Relaxed structures from a DFT study of Li on Zr's site in ZrO2 (P21/c)

They can include metastable forms and reference structures, such as a clean host or a free molecule. Learned potentials proposed many of the starting structures, and made any amorphous part.

A periodic cell (LiO96Zr47, net moment 1 μB), relaxed in HSE06:
144
Lattice="-4.2653 -10.3944 -5.2491 4.2653 -10.3944 5.2491 -11.1837 5.1972 5.2491" pbc="T T T"
Zr -3.35 -10.151 -3.717
O -4.927 -9.026 -2.778
O -4.504 -11.686 -2.51
O -4.462 -6.498 -2.507
O -7.683 -9.328 -2.055
O -2.619 -14.687 -1.84
O -2.606 -9.482 -1.849
O -2.59 -4.29 -1.831
Zr -6.063 -10.575 -1.564
Zr -6.063 -5.435 -1.525
Zr -3.832 -13.204 -1.113
Zr -8.966 -8.014 -1.1
Zr -3.798 -8.001 -1.084
O -2.122 -12.093 -0.788
O -7.296 -12.006 -0.777
O -12.399 -6.908 -0.792
O -2.102 -6.884 -0.763
O -2.017 -17.272 -0.722
O -7.288 -6.855 -0.738
O -0.236 -9.142 -0.173
O -0.164 -19.525 -0.126
O -5.392 -14.287 -0.136
O -0.214 -14.33 -0.119
O -10.53 -9.134 -0.097
O -5.376 -9.119 -0.141
O -5.38 -3.957 -0.125
O -10.517 -3.929 -0.139
O -0.229 -3.948 -0.106
O -4.922 -11.645 0.112
O -10.074 -6.469 0.123
O -4.935 -6.477 0.124
O -8.155 -8.772 0.72
O -3.043 -13.929 0.768
O -3.032 -8.708 0.78
O -13.317 -3.487 0.787
O -8.191 -3.527 0.765
O -3.044 -3.512 0.781
Zr -1.233 -17.887 1.055
Zr -6.476 -12.751 1.088
Zr -1.383 -12.795 1.108
Zr -11.643 -7.593 1.1
Zr -6.496 -7.584 1.1
Zr -1.314 -7.578 1.146
Zr -11.618 -2.373 1.094
Zr -6.524 -2.398 1.073
Zr -1.366 -2.375 1.111
Zr 0.791 -10.226 1.42
Zr -4.275 -15.391 1.503
Zr 0.93 -15.343 1.545
Zr -9.405 -10.187 1.53
Zr -4.22 -10.175 1.527
Zr -9.409 -4.989 1.523
Zr -4.257 -4.984 1.536
Zr 0.864 -5.003 1.546
Zr -4.403 0.14 1.556
O -2.537 -11.308 1.849
O -12.851 -6.098 1.83
O -2.595 -0.913 1.834
O -2.593 -16.615 1.861
O -7.706 -11.311 1.866
O -7.734 -6.147 1.88
O -2.614 -6.147 1.859
O -7.699 -0.909 1.852
O -0.62 -9.153 2.431
O -5.815 -14.259 2.487
O -0.675 -14.258 2.506
O -10.949 -9.055 2.503
O -5.803 -9.068 2.503
O -10.966 -3.869 2.482
O -5.836 -3.857 2.509
O -0.684 -3.819 2.509
O -5.864 1.322 2.587
O -5.369 -16.937 2.749
O -5.356 -11.728 2.736
O -0.176 -11.729 2.744
O -10.522 -6.534 2.747
O -0.278 -6.441 2.667
O -10.506 -1.344 2.745
O -5.371 -1.321 2.743
O -10.513 -11.737 2.752
O -5.39 -6.53 2.76
O -8.634 -14.688 3.404
O -3.473 -14.69 3.383
O -8.613 -9.458 3.404
O -3.46 -9.478 3.417
O -8.643 -4.291 3.412
O -3.489 -4.273 3.405
O -8.661 0.858 3.437
Zr -6.93 -15.821 3.714
Zr -12.113 -10.628 3.73
Zr -6.914 -10.602 3.72
Zr -1.708 -10.538 3.749
Zr -12.107 -5.428 3.697
Zr -6.944 -5.411 3.734
Zr -1.779 -5.441 3.724
Zr -12.076 -0.229 3.734
Zr -6.962 -0.229 3.756
Zr -9.8 -13.196 4.14
Zr -4.668 -13.21 4.126
Zr -9.846 -8.023 4.143
Li 0.465 -7.387 4.128
Zr -9.852 -2.818 4.149
Zr 0.454 -13.219 4.153
Zr -4.693 -8.016 4.159
Zr -4.69 -2.822 4.157
Zr -9.823 2.341 4.175
O 1.485 -9.591 4.429
O -8.115 -12.079 4.465
O -2.975 -12.08 4.455
O 2.197 -12.096 4.464
O -3.022 -6.889 4.478
O -8.191 -6.828 4.541
O -8.145 -1.735 4.483
O -6.297 -9.102 5.137
O -6.262 -3.927 5.138
O -1.203 -9.218 5.306
O -10.993 -6.47 5.348
O -10.868 -11.651 5.402
O -0.645 -11.722 5.364
O -5.786 -11.643 5.362
O -5.833 -6.452 5.391
O -0.721 -6.401 5.391
O -10.945 -1.286 5.354
O -5.824 -1.267 5.377
O -10.928 3.926 5.378
O 1.469 -9.1 5.636
O -3.92 -3.489 6.021
O -9.077 1.698 6.043
O -3.964 -8.681 6.055
O -9.088 -8.642 6.062
O -9.129 -3.505 6.12
Zr -2.198 -7.597 6.319
Zr -7.399 -7.535 6.378
Zr -7.402 -2.394 6.37
Zr -5.139 -10.165 6.77
Zr -5.105 -4.971 6.765
O -8.556 -11.277 7.089
O -3.435 -6.092 7.09
O -8.577 -0.889 7.085
O -8.627 -5.976 7.233
O -6.705 -9.047 7.759
O -6.724 -3.883 7.775
O -6.235 -6.54 8.013
Zr -7.676 -5.464 9.034

A periodic cell (LiO96Zr47, charge -1), relaxed in HSE06:
144
Lattice="-4.2653 -10.3944 -5.2491 4.2653 -10.3944 5.2491 -11.1837 5.1972 5.2491" pbc="T T T"
Zr -3.349 -10.147 -3.721
O -4.918 -9.051 -2.772
O -4.488 -11.702 -2.5
O -4.484 -6.515 -2.51
O -7.649 -9.316 -2.081
O -2.597 -14.653 -1.868
O -2.591 -9.473 -1.854
O -2.604 -4.312 -1.838
Zr -6.053 -10.591 -1.569
Zr -6.062 -5.441 -1.53
Zr -3.822 -13.21 -1.112
Zr -8.956 -8.021 -1.119
Zr -3.809 -8.007 -1.1
O -2.118 -12.082 -0.778
O -7.301 -12.002 -0.758
O -12.414 -6.888 -0.787
O -2.11 -6.885 -0.767
O -2.053 -17.184 -0.715
O -7.295 -6.849 -0.731
O -0.228 -9.136 -0.176
O -0.128 -19.512 -0.112
O -5.386 -14.289 -0.14
O -0.208 -14.325 -0.125
O -10.523 -9.129 -0.122
O -5.382 -9.121 -0.142
O -5.384 -3.956 -0.123
O -0.226 -3.953 -0.111
O -10.505 -3.927 -0.14
O -4.925 -11.649 0.115
O -10.075 -6.469 0.123
O -4.938 -6.481 0.126
O -8.149 -8.781 0.703
O -3.032 -13.942 0.759
O -3.042 -8.714 0.77
O -13.287 -3.504 0.78
O -8.179 -3.524 0.772
O -3.043 -3.546 0.774
Zr -1.323 -17.931 1.009
Zr -6.485 -12.758 1.091
Zr -1.378 -12.79 1.11
Zr -11.648 -7.589 1.093
Zr -6.497 -7.585 1.098
Zr -1.322 -7.579 1.137
Zr -11.613 -2.373 1.092
Zr -6.501 -2.381 1.081
Zr -1.363 -2.399 1.118
Zr 0.786 -10.208 1.446
Zr -4.274 -15.394 1.499
Zr 0.913 -15.369 1.537
Zr -9.403 -10.185 1.522
Zr -4.228 -10.175 1.522
Zr -9.401 -4.986 1.521
Zr -4.255 -4.989 1.543
Zr 0.872 -5.009 1.543
Zr -4.308 0.187 1.475
O -12.849 -6.105 1.839
O -7.705 -0.91 1.849
O -2.618 -16.622 1.882
O -7.71 -11.313 1.872
O -2.558 -11.324 1.85
O -7.736 -6.155 1.887
O -2.617 -6.161 1.867
O -2.595 -0.981 1.873
O -0.68 -9.162 2.403
O -5.813 -14.263 2.484
O -0.68 -14.269 2.499
O -5.812 -9.069 2.5
O -10.937 -9.045 2.487
O -10.953 -3.866 2.481
O -5.832 -3.859 2.511
O -0.679 -3.841 2.51
O -5.822 1.319 2.549
O -10.506 -11.725 2.748
O -5.362 -11.732 2.741
O -0.191 -11.738 2.741
O -0.266 -6.464 2.664
O -10.506 -1.338 2.745
O -5.354 -1.315 2.724
O -5.374 -16.935 2.753
O -10.518 -6.529 2.753
O -5.394 -6.533 2.765
O -8.621 -14.672 3.398
O -3.469 -14.683 3.382
O -3.478 -9.484 3.412
O -8.608 -9.448 3.398
O -8.635 -4.289 3.412
O -3.478 -4.275 3.404
O -8.646 0.888 3.421
Zr -6.931 -15.818 3.712
Zr -12.103 -10.616 3.729
Zr -6.915 -10.603 3.724
Zr -1.717 -10.539 3.742
Zr -1.759 -5.463 3.726
Zr -12.099 -5.425 3.701
Zr -6.941 -5.412 3.741
Zr -12.082 -0.232 3.731
Zr -6.942 -0.225 3.726
Zr -9.807 -13.196 4.144
Zr -4.659 -13.21 4.131
Zr -9.837 -8.018 4.148
Li 0.537 -7.648 4.081
Zr -9.843 -2.813 4.149
Zr -4.683 -2.82 4.149
Zr 0.452 -13.233 4.15
O 1.607 -9.423 4.188
Zr -4.699 -8.019 4.162
Zr -9.842 2.365 4.163
O -8.12 -12.067 4.473
O -2.971 -12.076 4.465
O 2.185 -12.149 4.474
O -3.029 -6.891 4.476
O -8.138 -1.722 4.474
O -8.192 -6.823 4.551
O -6.298 -9.105 5.14
O -6.264 -3.925 5.138
O -1.208 -9.21 5.262
O -10.947 -1.286 5.347
O -10.891 -11.669 5.398
O -0.626 -11.714 5.353
O -5.782 -11.642 5.364
O -10.987 -6.458 5.361
O -5.838 -6.453 5.398
O -0.737 -6.401 5.4
O -5.819 -1.262 5.369
O -10.966 3.939 5.389
O 1.509 -9.103 5.599
O -3.96 -8.687 6.046
O -3.925 -3.496 6.021
O -9.08 1.701 6.026
O -9.092 -8.652 6.067
O -9.128 -3.496 6.114
Zr -2.196 -7.597 6.314
Zr -7.412 -7.518 6.402
Zr -7.395 -2.389 6.369
Zr -5.142 -10.157 6.773
Zr -5.127 -4.975 6.786
O -8.561 -11.288 7.088
O -3.447 -6.103 7.098
O -8.57 -0.887 7.08
O -8.648 -5.978 7.229
O -6.711 -9.045 7.76
O -6.723 -3.863 7.778
O -6.271 -6.522 8.02
Zr -7.803 -5.417 9.086

A periodic cell (LiO96Zr47, charge -3), relaxed in HSE06:
144
Lattice="-4.2653 -10.3944 -5.2491 4.2653 -10.3944 5.2491 -11.1837 5.1972 5.2491" pbc="T T T"
Zr -3.363 -10.173 -3.722
O -4.915 -9.051 -2.747
O -4.475 -11.722 -2.5
O -4.467 -6.527 -2.498
O -7.689 -9.44 -1.851
O -2.611 -14.712 -1.83
O -2.608 -9.508 -1.818
O -2.608 -4.313 -1.823
Zr -6.058 -10.607 -1.537
Zr -6.063 -5.417 -1.528
Zr -3.827 -13.233 -1.086
Zr -8.981 -8.001 -1.13
Zr -3.81 -8.011 -1.095
O -2.058 -17.328 -0.811
O -7.256 -12.075 -0.788
O -2.105 -12.115 -0.801
O -12.413 -6.912 -0.775
O -7.225 -6.899 -0.779
O -2.088 -6.914 -0.81
O -0.218 -19.528 -0.118
O -5.425 -14.304 -0.114
O -0.238 -14.336 -0.116
O -10.55 -9.116 -0.081
O -5.368 -9.131 -0.119
O -0.222 -9.13 -0.127
O -5.371 -3.953 -0.116
O -10.522 -3.936 -0.125
O -0.234 -3.938 -0.121
O -4.916 -11.657 0.123
O -4.901 -6.474 0.129
O -10.088 -6.48 0.157
O -3.068 -13.905 0.783
O -8.195 -8.696 0.785
O -3.046 -8.684 0.794
O -13.352 -3.478 0.809
O -8.197 -3.512 0.787
O -3.048 -3.488 0.795
Zr -1.341 -17.967 1.094
Zr -6.488 -12.768 1.101
Zr -1.374 -12.79 1.102
Zr -11.646 -7.58 1.108
Zr -6.488 -7.579 1.104
Zr -1.333 -7.57 1.094
Zr -11.626 -2.381 1.088
Zr -6.491 -2.38 1.109
Zr -1.351 -2.365 1.109
Zr -4.313 -15.454 1.512
Zr 0.899 -15.371 1.533
Zr -9.4 -10.161 1.527
Zr -4.248 -10.172 1.533
Zr 0.896 -10.168 1.541
Zr -9.41 -4.985 1.515
Zr -4.244 -4.986 1.537
Zr 0.888 -4.981 1.529
Zr -4.298 0.276 1.532
O -2.517 -16.474 1.823
O -7.69 -11.271 1.835
O -2.541 -11.295 1.82
O -12.844 -6.083 1.841
O -7.709 -6.109 1.839
O -2.519 -6.065 1.794
O -7.688 -0.905 1.841
O -2.549 -0.889 1.834
O -0.663 -14.251 2.507
O -5.823 -14.235 2.502
O -10.978 -9.057 2.519
O -5.813 -9.063 2.502
O -0.68 -9.058 2.487
O -10.976 -3.879 2.496
O -5.833 -3.874 2.499
O -0.66 -3.849 2.505
O -5.772 1.267 2.611
O -10.508 -11.727 2.742
O -5.358 -11.723 2.744
O -5.378 -6.521 2.737
O -0.21 -6.544 2.697
O -10.531 -1.364 2.745
O -5.356 -1.36 2.746
O -0.212 -11.73 2.758
O -10.523 -6.535 2.765
O -5.235 -16.823 2.865
O -8.649 -14.68 3.448
O -3.457 -14.664 3.407
O -8.654 -9.493 3.422
O -3.481 -9.523 3.407
O 1.659 -9.5 3.409
O -8.645 -4.31 3.408
O -3.495 -4.286 3.413
O -8.665 0.87 3.443
Zr -6.927 -15.859 3.661
Zr -12.09 -10.628 3.722
Zr -6.925 -10.599 3.727
Zr -1.767 -10.615 3.747
Zr -12.086 -5.42 3.735
Zr -6.925 -5.424 3.724
Zr -12.072 -0.223 3.715
Zr -6.904 -0.179 3.707
Zr -1.783 -5.464 3.761
Zr -9.842 -13.213 4.146
Zr -4.688 -13.229 4.138
Zr -9.824 -2.817 4.144
Zr -4.693 -2.821 4.147
Zr 0.453 -13.211 4.164
Zr -9.853 -8.015 4.164
Zr -4.615 -8.009 4.207
Zr 0.403 -7.997 4.194
Zr -9.842 2.375 4.151
O -3 -6.874 4.364
O -8.132 -12.091 4.458
O -2.985 -12.099 4.468
O 2.169 -12.103 4.455
O -8.157 -6.889 4.466
O -8.123 -1.722 4.452
O -1.018 -9.228 5.086
O -6.35 -9.13 5.121
O -6.265 -3.924 5.11
O -0.507 -6.388 5.261
O -10.939 -11.652 5.375
O -5.798 -11.655 5.361
O -0.653 -11.707 5.392
O -10.975 -6.464 5.383
O -5.823 -6.455 5.369
O -10.945 -1.261 5.354
O -5.803 -1.242 5.367
O -10.959 3.937 5.377
O -4.025 -8.717 6.023
O 1.243 -8.683 6.047
O -9.081 -3.495 6.04
O -9.103 -8.676 6.054
O -3.953 -3.447 6.052
O -9.101 1.713 6.056
Zr -7.365 -7.579 6.342
Li -2.479 -7.589 6.286
Zr -7.363 -2.385 6.336
Zr -5.116 -10.145 6.755
Zr -5.067 -5.008 6.797
O -8.569 -11.278 7.071
O -8.583 -6.094 7.081
O -3.423 -6.023 7.107
O -8.568 -0.888 7.069
O -6.716 -9.061 7.759
O -6.712 -3.858 7.758
O -6.256 -6.538 7.999
Zr -7.826 -5.402 8.961

A periodic cell (LiO96Zr47, net moment 1 μB), relaxed in DD-r2SCAN (20.6% exact exchange):
144
Lattice="-4.2734 -10.3983 -5.2344 4.2734 -10.3983 5.2344 -11.1317 5.1992 5.2344" pbc="T T T"
Zr -3.356 -10.159 -3.708
O -4.931 -9.028 -2.768
O -4.494 -11.692 -2.509
O -4.454 -6.502 -2.506
O -7.674 -9.338 -2.042
O -2.634 -14.713 -1.819
O -2.623 -9.508 -1.826
O -2.605 -4.311 -1.81
Zr -6.049 -10.574 -1.56
Zr -6.051 -5.431 -1.52
Zr -3.826 -13.205 -1.111
Zr -8.947 -8.012 -1.097
Zr -3.791 -7.998 -1.083
O -2.103 -12.119 -0.806
O -7.268 -12.022 -0.786
O -12.351 -6.933 -0.809
O -2.083 -6.907 -0.78
O -2.005 -17.303 -0.742
O -7.26 -6.871 -0.747
O -0.244 -9.144 -0.164
O -0.17 -19.535 -0.123
O -5.385 -14.294 -0.13
O -0.223 -14.339 -0.113
O -10.507 -9.139 -0.092
O -5.366 -9.124 -0.136
O -5.373 -3.959 -0.119
O -10.496 -3.932 -0.132
O -0.237 -3.949 -0.102
O -4.9 -11.647 0.105
O -10.04 -6.47 0.119
O -4.913 -6.477 0.118
O -8.141 -8.761 0.731
O -3.045 -13.916 0.781
O -3.033 -8.69 0.795
O -13.293 -3.465 0.805
O -8.18 -3.51 0.779
O -3.047 -3.495 0.793
Zr -1.227 -17.902 1.046
Zr -6.453 -12.76 1.087
Zr -1.371 -12.804 1.105
Zr -11.606 -7.6 1.098
Zr -6.471 -7.59 1.097
Zr -1.303 -7.585 1.144
Zr -11.579 -2.378 1.091
Zr -6.5 -2.403 1.073
Zr -1.356 -2.381 1.108
Zr 0.796 -10.23 1.419
Zr -4.26 -15.401 1.498
Zr 0.931 -15.354 1.54
Zr -9.375 -10.196 1.527
Zr -4.204 -10.182 1.521
Zr -9.379 -4.995 1.519
Zr -4.24 -4.989 1.532
Zr 0.868 -5.008 1.54
Zr -4.381 0.138 1.547
O -2.572 -16.61 1.843
O -7.665 -11.296 1.848
O -2.507 -11.291 1.823
O -12.79 -6.076 1.805
O -2.584 -6.128 1.836
O -7.657 -0.889 1.83
O -2.569 -0.9 1.816
O -7.693 -6.133 1.862
O -0.608 -9.152 2.438
O -5.797 -14.262 2.486
O -0.671 -14.262 2.504
O -10.916 -9.057 2.501
O -5.784 -9.069 2.501
O -10.933 -3.868 2.482
O -5.818 -3.857 2.507
O -0.68 -3.82 2.506
O -5.842 1.323 2.581
O -5.337 -16.945 2.736
O -10.467 -11.744 2.74
O -5.323 -11.733 2.723
O -0.159 -11.734 2.734
O -10.476 -6.539 2.735
O -5.357 -6.533 2.747
O -0.259 -6.446 2.657
O -10.459 -1.346 2.731
O -5.341 -1.325 2.734
O -8.614 -14.718 3.415
O -3.464 -14.712 3.389
O -8.59 -9.479 3.413
O -3.453 -9.501 3.423
O -8.621 -4.312 3.419
O -3.479 -4.292 3.412
O -8.641 0.837 3.447
Zr -6.894 -15.821 3.705
Zr -12.066 -10.629 3.719
Zr -6.88 -10.601 3.71
Zr -1.691 -10.539 3.739
Zr -12.057 -5.423 3.688
Zr -6.909 -5.408 3.724
Zr -1.755 -5.439 3.715
Zr -12.026 -0.223 3.723
Zr -6.928 -0.225 3.747
Zr -9.758 -13.197 4.127
Zr -4.641 -13.21 4.115
Zr 0.467 -13.219 4.14
Zr -9.806 -8.02 4.133
Zr -4.666 -8.014 4.148
Li 0.475 -7.413 4.107
Zr -9.81 -2.814 4.136
Zr -4.662 -2.818 4.146
Zr -9.781 2.349 4.162
O -8.06 -12.105 4.434
O -2.937 -12.103 4.426
O 2.216 -12.111 4.438
O 1.487 -9.608 4.426
O -2.982 -6.91 4.448
O -8.138 -6.848 4.515
O -8.089 -1.757 4.452
O -6.267 -9.106 5.13
O -6.23 -3.93 5.129
O -0.619 -11.724 5.346
O -5.742 -11.645 5.341
O -1.179 -9.22 5.288
O -10.935 -6.469 5.329
O -10.886 -1.282 5.334
O -10.815 -11.654 5.379
O -5.788 -6.453 5.37
O -0.69 -6.403 5.371
O -5.781 -1.265 5.358
O -10.871 3.93 5.356
O 1.48 -9.093 5.623
O -3.901 -3.47 6.024
O -9.047 1.723 6.045
O -3.942 -8.665 6.055
O -9.057 -8.625 6.064
O -9.09 -3.49 6.115
Zr -2.165 -7.603 6.3
Zr -7.353 -7.544 6.361
Zr -7.355 -2.4 6.352
Zr -5.065 -4.978 6.745
Zr -5.099 -10.173 6.751
O -8.489 -11.259 7.049
O -8.508 -0.866 7.042
O -3.382 -6.074 7.053
O -8.567 -5.967 7.202
O -6.663 -9.048 7.743
O -6.68 -3.882 7.756
O -6.181 -6.542 7.984
Zr -7.62 -5.46 9.006

A periodic cell (LiO96Zr47, charge -1), relaxed in DD-r2SCAN (20.6% exact exchange):
144
Lattice="-4.2734 -10.3983 -5.2344 4.2734 -10.3983 5.2344 -11.1317 5.1992 5.2344" pbc="T T T"
Zr -3.353 -10.158 -3.713
O -4.919 -9.055 -2.765
O -4.476 -11.71 -2.5
O -4.474 -6.521 -2.51
O -7.637 -9.323 -2.074
O -2.609 -14.682 -1.847
O -2.605 -9.5 -1.831
O -2.617 -4.336 -1.817
Zr -6.038 -10.591 -1.567
Zr -6.048 -5.44 -1.526
Zr -3.815 -13.212 -1.111
Zr -8.935 -8.02 -1.117
Zr -3.801 -8.006 -1.1
O -2.098 -12.109 -0.795
O -7.273 -12.017 -0.767
O -12.365 -6.913 -0.803
O -2.09 -6.91 -0.785
O -2.039 -17.22 -0.736
O -7.265 -6.865 -0.74
O -0.233 -9.14 -0.168
O -0.132 -19.525 -0.112
O -5.377 -14.297 -0.135
O -0.215 -14.335 -0.12
O -10.498 -9.136 -0.118
O -5.371 -9.127 -0.14
O -5.375 -3.96 -0.119
O -0.231 -3.958 -0.107
O -10.482 -3.932 -0.135
O -4.902 -11.653 0.107
O -10.038 -6.472 0.117
O -4.914 -6.482 0.119
O -8.132 -8.774 0.712
O -3.031 -13.932 0.771
O -3.042 -8.699 0.784
O -13.261 -3.485 0.796
O -8.165 -3.51 0.785
O -3.043 -3.53 0.785
Zr -1.317 -17.948 1.001
Zr -6.46 -12.768 1.088
Zr -1.364 -12.801 1.106
Zr -11.609 -7.598 1.09
Zr -6.47 -7.594 1.094
Zr -1.309 -7.588 1.134
Zr -11.572 -2.38 1.088
Zr -6.475 -2.389 1.078
Zr -1.351 -2.406 1.112
Zr 0.793 -10.212 1.448
Zr -4.257 -15.406 1.493
Zr 0.916 -15.383 1.531
Zr -9.371 -10.195 1.518
Zr -4.21 -10.185 1.516
Zr -9.368 -4.995 1.516
Zr -4.236 -4.996 1.536
Zr 0.877 -5.018 1.537
Zr -4.287 0.183 1.467
O -2.528 -11.312 1.826
O -12.787 -6.087 1.815
O -2.585 -6.144 1.843
O -7.661 -0.893 1.827
O -2.594 -16.62 1.863
O -7.668 -11.302 1.855
O -7.694 -6.144 1.868
O -2.568 -0.971 1.854
O -0.674 -9.163 2.405
O -5.793 -14.268 2.482
O -0.674 -14.275 2.496
O -5.791 -9.072 2.497
O -10.903 -9.049 2.486
O -10.919 -3.868 2.48
O -5.812 -3.861 2.508
O -0.673 -3.844 2.507
O -5.799 1.319 2.544
O -5.341 -16.945 2.74
O -10.457 -11.734 2.736
O -5.328 -11.739 2.727
O -0.173 -11.745 2.729
O -10.469 -6.535 2.74
O -0.246 -6.472 2.654
O -10.457 -1.342 2.73
O -5.321 -1.32 2.714
O -5.359 -6.538 2.751
O -8.597 -14.701 3.406
O -3.458 -14.706 3.385
O -8.583 -9.47 3.405
O -3.469 -9.509 3.418
O -8.611 -4.311 3.418
O -3.466 -4.292 3.409
O -8.623 0.866 3.429
Zr -6.894 -15.821 3.702
Zr -12.053 -10.621 3.717
Zr -6.879 -10.604 3.714
Zr -1.698 -10.542 3.732
Zr -1.734 -5.462 3.715
Zr -12.047 -5.422 3.692
Zr -6.905 -5.411 3.73
Zr -12.03 -0.229 3.72
Zr -6.906 -0.223 3.717
Zr -9.763 -13.198 4.13
Zr -4.631 -13.212 4.118
Zr 0.468 -13.234 4.136
Zr -9.797 -8.017 4.137
Zr -4.67 -8.018 4.15
Li 0.543 -7.663 4.071
Zr -9.799 -2.812 4.136
Zr -4.654 -2.817 4.137
O 1.605 -9.446 4.166
Zr -9.798 2.37 4.15
O 2.21 -12.169 4.444
O -8.063 -12.093 4.443
O -2.932 -12.101 4.436
O -2.989 -6.912 4.446
O -8.081 -1.745 4.443
O -8.137 -6.845 4.524
O -6.267 -9.11 5.132
O -6.231 -3.93 5.128
O -1.185 -9.213 5.244
O -0.599 -11.717 5.334
O -5.736 -11.646 5.342
O -10.927 -6.458 5.342
O -10.886 -1.285 5.326
O -5.775 -1.263 5.35
O -10.837 -11.675 5.376
O -5.792 -6.456 5.375
O -0.703 -6.406 5.378
O -10.905 3.94 5.366
O 1.518 -9.106 5.577
O -3.937 -8.673 6.045
O -3.903 -3.48 6.021
O -9.047 1.723 6.027
O -9.058 -8.639 6.068
O -9.086 -3.483 6.109
Zr -2.162 -7.604 6.295
Zr -7.364 -7.53 6.383
Zr -7.346 -2.398 6.35
Zr -5.099 -10.167 6.753
Zr -5.085 -4.984 6.764
O -8.493 -11.273 7.048
O -8.499 -0.866 7.037
O -3.394 -6.088 7.06
O -8.585 -5.971 7.196
O -6.667 -9.049 7.744
O -6.678 -3.866 7.759
O -6.213 -6.528 7.991
Zr -7.741 -5.416 9.054

A periodic cell (LiO96Zr47, charge -3), relaxed in DD-r2SCAN (20.6% exact exchange):
144
Lattice="-4.2734 -10.3983 -5.2344 4.2734 -10.3983 5.2344 -11.1317 5.1992 5.2344" pbc="T T T"
Zr -3.369 -10.181 -3.713
O -4.919 -9.052 -2.734
O -4.463 -11.729 -2.501
O -4.455 -6.532 -2.498
O -2.626 -14.739 -1.807
O -7.694 -9.471 -1.823
O -2.626 -9.536 -1.792
O -2.624 -4.339 -1.797
Zr -6.044 -10.606 -1.533
Zr -6.049 -5.413 -1.524
Zr -3.819 -13.23 -1.084
Zr -8.961 -7.999 -1.129
Zr -3.804 -8.008 -1.093
O -2.042 -17.355 -0.827
O -7.22 -12.106 -0.808
O -2.082 -12.143 -0.82
O -12.363 -6.938 -0.794
O -7.191 -6.924 -0.798
O -2.067 -6.942 -0.829
O -0.224 -19.536 -0.113
O -5.414 -14.31 -0.108
O -0.244 -14.343 -0.11
O -10.526 -9.122 -0.077
O -5.359 -9.136 -0.114
O -0.229 -9.134 -0.119
O -5.364 -3.955 -0.109
O -10.5 -3.941 -0.121
O -0.241 -3.94 -0.114
O -4.894 -11.658 0.115
O -10.052 -6.48 0.149
O -4.879 -6.472 0.121
O -3.07 -13.885 0.8
O -8.186 -8.673 0.804
O -3.052 -8.66 0.815
O -13.327 -3.455 0.827
O -8.189 -3.487 0.806
O -3.055 -3.462 0.814
Zr -1.332 -17.978 1.089
Zr -6.464 -12.777 1.099
Zr -1.362 -12.798 1.099
Zr -11.608 -7.586 1.105
Zr -6.463 -7.586 1.101
Zr -1.325 -7.576 1.092
Zr -11.587 -2.387 1.084
Zr -6.466 -2.385 1.105
Zr -1.341 -2.37 1.105
Zr -4.292 -15.46 1.507
Zr 0.902 -15.382 1.527
Zr -9.369 -10.169 1.522
Zr -4.231 -10.18 1.528
Zr 0.898 -10.175 1.537
Zr -9.379 -4.991 1.51
Zr -4.226 -4.992 1.532
Zr 0.891 -4.987 1.523
Zr -4.283 0.272 1.527
O -2.485 -16.456 1.798
O -2.507 -11.273 1.792
O -7.643 -11.249 1.807
O -12.782 -6.06 1.815
O -7.661 -6.085 1.812
O -2.483 -6.035 1.762
O -7.641 -0.88 1.813
O -2.516 -0.865 1.808
O -0.657 -14.253 2.506
O -5.801 -14.237 2.502
O -10.944 -9.057 2.517
O -5.794 -9.063 2.501
O -0.677 -9.059 2.488
O -10.942 -3.876 2.495
O -5.813 -3.87 2.498
O -0.656 -3.848 2.504
O -5.754 1.275 2.602
O -10.46 -11.733 2.728
O -5.326 -11.729 2.728
O -0.194 -11.735 2.744
O -5.343 -6.525 2.724
O -0.19 -6.548 2.685
O -10.482 -1.364 2.729
O -5.323 -1.359 2.732
O -5.203 -16.833 2.848
O -10.475 -6.539 2.75
O -3.448 -14.69 3.419
O -3.481 -9.558 3.421
O -8.634 -9.521 3.433
O 1.651 -9.524 3.419
O -8.624 -4.335 3.419
O -3.489 -4.315 3.428
O -8.63 -14.716 3.458
O -8.646 0.846 3.455
Zr -6.891 -15.862 3.648
Zr -12.04 -10.628 3.712
Zr -6.889 -10.597 3.715
Zr -1.747 -10.612 3.736
Zr -1.759 -5.458 3.75
Zr -12.035 -5.416 3.725
Zr -6.889 -5.42 3.713
Zr -12.022 -0.218 3.704
Zr -6.872 -0.173 3.696
Zr -9.798 -13.214 4.133
Zr -4.661 -13.227 4.127
Zr -9.781 -2.812 4.131
Zr -4.665 -2.815 4.135
Zr -9.8 2.382 4.138
Zr 0.467 -13.21 4.151
Zr -9.81 -8.012 4.152
Zr -4.583 -8.006 4.195
Zr 0.413 -7.995 4.184
O -2.942 -6.916 4.313
O -8.073 -12.121 4.422
O -2.941 -12.127 4.435
O 2.198 -12.131 4.42
O -8.099 -6.915 4.432
O -8.065 -1.746 4.417
O -1.008 -9.229 5.08
O -6.318 -9.138 5.114
O -6.233 -3.928 5.102
O -0.482 -6.386 5.245
O -5.752 -11.657 5.339
O -5.777 -6.455 5.345
O -10.885 -1.259 5.333
O -5.758 -1.24 5.345
O -10.88 -11.654 5.352
O -0.623 -11.706 5.37
O -10.914 -6.463 5.361
O -10.899 3.941 5.353
O -4.009 -8.688 6.029
O 1.247 -8.664 6.049
O -9.048 -3.471 6.042
O -9.07 -8.655 6.058
O -3.937 -3.421 6.058
O -9.069 1.739 6.059
Zr -7.318 -7.586 6.323
Li -2.422 -7.612 6.272
Zr -7.315 -2.391 6.318
Zr -5.076 -10.15 6.735
Zr -5.025 -5.016 6.774
O -8.5 -11.258 7.029
O -8.514 -6.071 7.04
O -8.499 -0.865 7.028
O -3.361 -6.001 7.057
O -6.675 -9.061 7.743
O -6.669 -3.857 7.74
O -6.199 -6.542 7.968
Zr -7.767 -5.397 8.935
